Relaxed structures from a DFT study of one Au atom on free-standing monolayer 1H-WS2 with two S vacancies, one in each face and as close as they can be

They can include metastable forms and reference structures, such as a clean host or a free molecule. Learned potentials proposed many of the starting structures, and made any amorphous part.

A slab (AuS52W27, net moment 1 μB), relaxed in r2SCAN+rVV10:
80
Lattice="14.2655 8.2362 0 -14.2655 8.2362 0 0 0 17" pbc="T T F"
S -4.744 2.742 6.638
S 4.728 2.73 6.634
S -6.351 5.495 6.628
S -3.168 5.478 6.631
S -0.006 5.457 6.646
S 3.153 5.457 6.631
S 6.348 5.489 6.626
S 9.556 5.518 6.647
S -7.962 8.239 6.631
S -4.76 8.244 6.625
S -1.586 8.233 6.628
S 1.583 8.225 6.628
S 4.758 8.228 6.625
S 7.957 8.24 6.631
S -6.338 10.99 6.626
S -3.15 11.009 6.631
S 0.002 10.995 6.637
S 3.159 10.991 6.631
S 6.337 10.983 6.629
S 4.725 13.739 6.646
S 1.517 2.633 6.672
S -1.556 2.679 6.659
S -11.223 8.232 6.67
S 11.212 8.266 6.679
S -1.5 13.818 6.68
S 1.544 13.788 6.658
W -0.018 3.629 8.23
W 3.146 3.628 8.203
W -6.343 3.663 8.191
W -3.167 3.655 8.206
W 6.334 3.657 8.187
W -7.94 6.409 8.195
W -4.758 6.408 8.187
W -1.589 6.401 8.195
W 1.58 6.391 8.194
W 4.75 6.392 8.185
W 7.94 6.41 8.192
W 11.147 6.438 8.225
W -9.549 9.147 8.203
W 0 9.149 8.191
W 3.169 9.148 8.187
W 6.349 9.147 8.187
W -6.355 9.155 8.185
W -3.169 9.163 8.186
W 9.536 9.158 8.206
W -4.744 11.909 8.192
W -1.566 11.918 8.205
W 1.582 11.904 8.206
W 4.748 11.896 8.196
W 3.136 14.643 8.231
W -1.482 0.933 8.268
W -12.821 9.064 8.258
W 0.073 14.729 8.267
S 6.343 5.489 9.746
S -4.762 8.245 9.744
S 4.758 8.226 9.744
S -6.341 10.986 9.746
S -1.595 2.74 9.807
S 1.56 2.693 9.784
S 4.748 2.742 9.755
S -4.763 2.751 9.759
S -6.345 5.496 9.751
S -3.179 5.495 9.757
S -0.005 5.491 9.767
S 3.165 5.472 9.753
S 9.528 5.502 9.758
S -11.15 8.241 9.786
S -7.943 8.242 9.754
S -1.59 8.239 9.751
S 1.586 8.23 9.751
S 7.937 8.238 9.755
S 11.139 8.261 9.785
S -3.162 10.993 9.755
S 0.001 10.974 9.759
S 3.169 10.973 9.757
S 6.339 10.977 9.751
S 1.576 13.723 9.807
S 4.754 13.723 9.768
S -1.541 13.757 9.783
Au 14.246 8.227 10.375

A slab (AuS52W27, net moment 1 μB), relaxed in r2SCAN+rVV10:
80
Lattice="14.2655 8.2362 0 -14.2655 8.2362 0 0 0 17" pbc="T T F"
S -4.735 2.759 6.635
S 4.732 2.758 6.635
S -9.554 5.533 6.647
S -6.352 5.515 6.626
S -3.163 5.494 6.631
S -0.002 5.489 6.646
S 3.16 5.492 6.631
S 6.35 5.514 6.626
S 9.553 5.534 6.647
S -7.968 8.262 6.63
S -4.764 8.259 6.624
S -1.587 8.252 6.629
S 1.584 8.252 6.629
S 4.762 8.258 6.624
S 7.965 8.262 6.63
S -6.34 11.009 6.626
S -3.157 11.02 6.631
S -0.001 11.012 6.639
S 3.155 11.019 6.631
S 6.338 11.009 6.627
S -1.533 2.693 6.659
S 1.528 2.689 6.66
S -11.237 8.274 6.679
S 11.234 8.277 6.68
S -1.52 13.815 6.671
S 1.521 13.812 6.669
W -6.338 3.683 8.188
W -3.157 3.668 8.204
W -0.003 3.664 8.232
W 3.153 3.665 8.204
W 6.335 3.682 8.188
W -11.148 6.439 8.227
W -7.945 6.432 8.192
W -4.758 6.424 8.185
W -1.587 6.421 8.196
W 1.585 6.42 8.196
W 4.755 6.422 8.185
W 7.943 6.432 8.192
W 11.147 6.442 8.227
W -9.552 9.175 8.203
W -6.358 9.173 8.184
W -3.174 9.177 8.187
W -0.001 9.169 8.193
W 3.171 9.176 8.187
W 6.356 9.173 8.185
W 9.549 9.176 8.203
W -4.747 11.925 8.193
W -1.575 11.928 8.207
W 1.574 11.927 8.207
W 4.745 11.924 8.193
W -1.434 0.939 8.261
W 1.429 0.93 8.26
W 0.005 14.727 8.272
S -6.348 5.515 9.747
S 6.345 5.514 9.747
S -4.766 8.259 9.744
S 4.764 8.257 9.744
S -6.343 11.004 9.747
S 6.341 11.003 9.748
S -1.578 2.75 9.801
S 1.573 2.746 9.799
S -4.755 2.768 9.756
S 4.751 2.768 9.755
S -9.524 5.517 9.761
S -3.176 5.509 9.756
S -0.002 5.522 9.771
S 3.173 5.507 9.755
S 9.523 5.518 9.76
S -11.163 8.275 9.777
S -7.948 8.262 9.753
S -1.592 8.257 9.752
S 1.59 8.257 9.752
S 7.946 8.262 9.753
S 11.16 8.277 9.777
S -3.17 11.003 9.757
S -0.001 10.992 9.761
S 3.168 11.001 9.757
S -1.561 13.753 9.798
S 1.561 13.75 9.8
Au -0.003 0.006 10.376
